Relaxed point defects in DyIn3O6 (I212121)

Each is one defect in a periodic cell, named by the atoms that it adds and removes. Nearby atoms may have rearranged, and its site needn't be the most stable one. Unless it was free, the lattice is the bulk crystal's, which may come from another functional.

In in place of one O atom (Dy8In25O47, charge +3), loosely relaxed in r2SCAN:
80
Lattice="0 10.2672 0 0 0 -10.2683 -10.2902 0 0" pbc="T T T"
In -7.718 4.775 -10.256
Dy -2.54 5.467 -10.258
In -2.525 0.392 -10.233
In -5.15 2.6 -9.877
In -10.256 7.704 -9.854
O -6.704 1.253 -9.179
O -3.55 3.88 -9.158
O -8.702 6.344 -9.169
O -1.589 9.048 -9.169
O -1.078 1.582 -9.054
O -9.182 3.564 -9.067
O -6.269 8.672 -9.054
O -4.004 6.736 -9.047
O -3.84 1.141 -8.694
O -6.426 3.986 -8.716
O -1.208 6.281 -8.654
O -9.081 9.144 -8.68
In -0.328 0.033 -7.73
Dy -5.454 0.054 -7.711
In -7.752 2.572 -7.744
In -2.521 2.575 -7.732
In -9.948 5.108 -7.733
Dy -4.813 5.063 -7.713
In -7.796 7.671 -7.724
In -2.513 7.73 -7.683
O -9.074 1.143 -6.768
O -1.209 4.011 -6.753
O -6.48 6.205 -6.774
O -3.862 9.15 -6.606
O -6.264 1.618 -6.355
O -9.205 6.682 -6.394
O -1.087 8.74 -6.382
O -1.554 1.258 -6.289
O -3.998 3.511 -6.337
O -8.711 3.902 -6.302
O -3.57 6.403 -6.302
O -6.769 8.991 -6.335
In -5.237 7.634 -5.833
In -10.271 2.587 -5.529
Dy -7.727 0.344 -5.152
In -7.753 5.425 -5.199
In -2.506 10.023 -5.211
Dy -2.562 4.815 -5.126
In -10.273 7.7 -4.881
In -5.15 2.584 -4.811
O -3.588 1.137 -3.972
O -6.731 3.942 -4.028
O -1.538 6.462 -3.977
O -8.739 8.972 -4.021
O -9.164 1.641 -3.943
O -1.116 3.507 -3.941
O -6.233 6.701 -3.948
O -9.006 6.209 -3.65
O -1.313 9.224 -3.642
O -6.374 1.212 -3.496
O -3.936 3.948 -3.493
In -4.782 8.013 -3.173
Dy -9.952 0.063 -2.598
In -7.743 2.621 -2.569
In -2.519 2.561 -2.563
Dy -0.276 5.066 -2.597
In -7.867 7.588 -2.553
In -5.525 5.002 -2.544
In -4.844 0.384 -2.373
In -2.16 7.814 -2.384
O -3.977 6.467 -1.774
O -6.244 9.005 -1.76
O -1.27 1.123 -1.558
O -8.99 4.013 -1.549
O -6.256 3.52 -1.202
O -6.705 6.325 -1.155
O -0.988 6.682 -1.156
O -9.198 8.656 -1.238
O -3.56 9.114 -1.201
O -8.705 1.265 -1.133
O -3.952 1.715 -1.12
O -1.547 3.871 -1.12
In -10.271 2.567 -0.322
In -5.172 7.661 -0.225
Dy -7.734 9.919 -0.011

In in place of one O atom (Dy8In25O47, charge +5), loosely relaxed in r2SCAN:
80
Lattice="0 10.2672 0 0 0 -10.2683 -10.2902 0 0" pbc="T T T"
In -7.764 4.723 -10.256
Dy -7.752 9.95 -10.263
In -2.508 0.432 -10.231
Dy -2.529 5.453 -10.239
In -5.501 7.314 -10.216
In -5.148 2.587 -9.851
In -10.26 7.703 -9.853
O -1.701 9.014 -9.272
O -6.697 1.248 -9.155
O -8.654 6.362 -9.189
O -1.069 1.582 -9.07
O -9.203 3.566 -9.074
O -3.562 3.874 -9.139
O -4.039 6.698 -8.95
O -6.337 8.664 -8.972
O -3.82 1.118 -8.668
O -6.428 4.01 -8.734
O -9.131 9.141 -8.689
O -1.204 6.314 -8.647
In -0.336 0.054 -7.757
In -7.757 2.577 -7.76
In -9.963 5.109 -7.756
Dy -5.439 0.065 -7.68
In -2.509 2.584 -7.74
In -7.86 7.695 -7.663
In -2.523 7.737 -7.667
Dy -4.823 5.011 -7.637
O -9.075 1.147 -6.801
O -1.213 4.03 -6.769
O -6.504 6.189 -6.739
O -3.904 9.159 -6.45
O -6.266 1.648 -6.37
O -9.237 6.657 -6.402
O -1.096 8.774 -6.447
O -1.534 1.291 -6.312
O -3.961 3.493 -6.316
O -8.722 3.888 -6.327
O -3.56 6.414 -6.268
O -6.787 9.005 -6.317
In -5.25 7.631 -5.836
In -10.272 2.599 -5.55
Dy -7.749 0.368 -5.192
In -7.782 5.387 -5.235
In -2.467 10.091 -5.218
Dy -2.536 4.816 -5.13
In -10.256 7.744 -4.947
In -5.144 2.587 -4.833
O -3.639 1.122 -3.996
O -9.155 1.684 -3.961
O -6.683 4.019 -4.031
O -1.489 6.481 -4.009
O -5.973 6.92 -3.976
O -8.735 8.993 -4.048
O -1.108 3.498 -3.948
O -8.933 6.208 -3.666
O -1.215 9.261 -3.747
O -6.419 1.247 -3.536
O -3.901 3.912 -3.497
In -4.824 7.876 -2.677
Dy -9.931 0.116 -2.618
In -2.502 2.545 -2.573
In -7.753 2.641 -2.587
Dy -0.245 5.044 -2.625
In -7.923 7.658 -2.572
In -5.461 4.904 -2.506
In -4.924 0.474 -2.394
In -1.925 7.835 -2.44
O -3.449 9.165 -1.876
O -1.275 1.111 -1.572
O -8.986 4.007 -1.56
O -3.999 6.319 -1.56
O -6.252 9.06 -1.643
O -6.775 6.287 -1.267
O -6.256 3.476 -1.189
O -0.938 6.633 -1.153
O -9.229 8.682 -1.249
O -8.704 1.287 -1.13
O -3.939 1.666 -1.08
O -1.539 3.869 -1.133
In -10.276 2.571 -0.338

In in place of one O atom (Dy8In25O47, charge +2, atomic moments summing to 0.7 μB), loosely relaxed in r2SCAN:
80
Lattice="0 10.2672 0 0 0 -10.2683 -10.2902 0 0" pbc="T T T"
In -7.721 4.775 -10.253
Dy -2.545 5.47 -10.267
In -2.529 0.39 -10.235
In -5.15 2.603 -9.879
In -10.255 7.706 -9.857
O -6.708 1.253 -9.181
O -3.55 3.89 -9.156
O -8.703 6.345 -9.164
O -1.584 9.05 -9.169
O -1.08 1.585 -9.055
O -9.181 3.562 -9.066
O -6.272 8.673 -9.055
O -4.004 6.734 -9.047
O -3.842 1.153 -8.692
O -6.425 3.986 -8.711
O -1.209 6.278 -8.659
O -9.075 9.149 -8.684
Dy -5.451 0.048 -7.718
In -0.325 0.033 -7.734
In -7.75 2.57 -7.742
In -2.52 2.582 -7.733
In -9.949 5.111 -7.732
Dy -4.815 5.074 -7.714
In -7.79 7.672 -7.721
In -2.511 7.732 -7.691
O -9.073 1.141 -6.763
O -6.472 6.214 -6.763
O -1.208 4.016 -6.749
O -3.852 9.164 -6.629
O -6.261 1.612 -6.361
O -9.203 6.682 -6.393
O -1.084 8.739 -6.388
O -1.553 1.263 -6.293
O -4.001 3.518 -6.341
O -8.71 3.902 -6.301
O -3.56 6.399 -6.317
O -6.767 8.998 -6.342
In -5.225 7.645 -5.813
In -10.271 2.587 -5.528
Dy -7.724 0.337 -5.152
In -7.748 5.426 -5.193
In -2.506 10.025 -5.215
Dy -2.566 4.823 -5.126
In -10.278 7.701 -4.881
In -5.149 2.58 -4.813
O -3.593 1.136 -3.977
O -6.733 3.928 -4.031
O -1.546 6.462 -3.97
O -8.735 8.97 -4.021
O -9.168 1.635 -3.943
O -1.116 3.51 -3.945
O -6.26 6.669 -3.913
O -9.019 6.207 -3.652
O -1.304 9.227 -3.656
O -6.376 1.204 -3.502
O -3.936 3.953 -3.499
In -4.78 8.007 -3.177
Dy -9.953 0.056 -2.599
In -7.743 2.616 -2.572
In -2.519 2.56 -2.57
Dy -0.28 5.067 -2.597
In -5.527 4.999 -2.538
In -7.866 7.577 -2.547
In -4.848 0.385 -2.358
In -2.154 7.831 -2.365
O -3.971 6.455 -1.765
O -6.258 8.999 -1.763
O -1.266 1.125 -1.562
O -8.993 4.009 -1.551
O -6.265 3.514 -1.201
O -0.976 6.668 -1.155
O -9.197 8.657 -1.239
O -3.573 9.119 -1.184
O -8.706 1.263 -1.135
O -3.942 1.733 -1.12
O -1.549 3.872 -1.122
O -6.707 6.319 -1.136
In -10.273 2.567 -0.324
In -5.169 7.665 -0.229
Dy -7.725 9.917 -0.02

In in place of one O atom (Dy8In25O47, charge +4, atomic moments summing to 0.7 μB), relaxed in r2SCAN:
80
Lattice="0 10.2672 0 0 0 -10.2683 -10.2902 0 0" pbc="T T T"
In -7.717 4.775 -10.261
Dy -2.528 5.458 -10.25
In -2.524 0.392 -10.246
In -5.154 2.599 -9.864
In -10.257 7.701 -9.849
O -6.703 1.253 -9.169
O -3.551 3.875 -9.152
O -8.69 6.349 -9.176
O -1.627 9.036 -9.199
O -1.08 1.575 -9.063
O -9.183 3.571 -9.071
O -4.004 6.731 -9.031
O -6.278 8.673 -9.045
O -3.832 1.121 -8.692
O -6.425 3.992 -8.721
O -9.097 9.142 -8.679
O -1.208 6.288 -8.646
In -0.338 0.036 -7.739
Dy -5.448 0.06 -7.701
In -7.757 2.576 -7.749
In -2.52 2.568 -7.735
In -9.952 5.107 -7.737
Dy -4.816 5.052 -7.7
In -7.811 7.673 -7.716
In -2.516 7.732 -7.671
O -9.079 1.143 -6.781
O -1.215 4.012 -6.76
O -6.484 6.202 -6.766
O -3.886 9.144 -6.533
O -6.273 1.624 -6.358
O -9.211 6.676 -6.398
O -1.093 8.751 -6.393
O -1.556 1.265 -6.291
O -3.994 3.505 -6.336
O -8.716 3.897 -6.305
O -3.579 6.408 -6.283
O -6.771 8.99 -6.331
In -5.247 7.629 -5.828
In -10.275 2.588 -5.537
Dy -7.743 0.343 -5.167
In -7.761 5.421 -5.216
In -2.491 10.04 -5.206
Dy -2.559 4.81 -5.127
In -10.268 7.706 -4.899
In -5.157 2.587 -4.821
O -3.618 1.104 -3.964
O -6.717 3.983 -4.029
O -1.517 6.457 -3.985
O -6.142 6.783 -3.961
O -8.75 8.976 -4.027
O -9.165 1.652 -3.95
O -1.12 3.498 -3.946
O -8.97 6.207 -3.652
O -1.317 9.222 -3.649
O -6.401 1.231 -3.514
O -3.93 3.926 -3.496
In -4.776 8.005 -3.019
Dy -9.956 0.074 -2.604
In -7.751 2.635 -2.578
In -2.513 2.552 -2.566
Dy -0.258 5.048 -2.611
In -5.499 4.98 -2.534
In -7.885 7.612 -2.55
In -4.899 0.442 -2.359
In -2.09 7.79 -2.387
O -3.951 6.44 -1.761
O -6.248 9.031 -1.76
O -1.275 1.118 -1.562
O -8.981 4.017 -1.548
O -3.566 9.093 -1.347
O -6.249 3.511 -1.203
O -6.693 6.332 -1.187
O -0.956 6.652 -1.15
O -9.206 8.663 -1.237
O -8.707 1.27 -1.138
O -3.945 1.711 -1.101
O -1.54 3.867 -1.127
In -10.268 2.568 -0.324
In -5.206 7.621 -0.181
Dy -7.745 9.931 -0.001
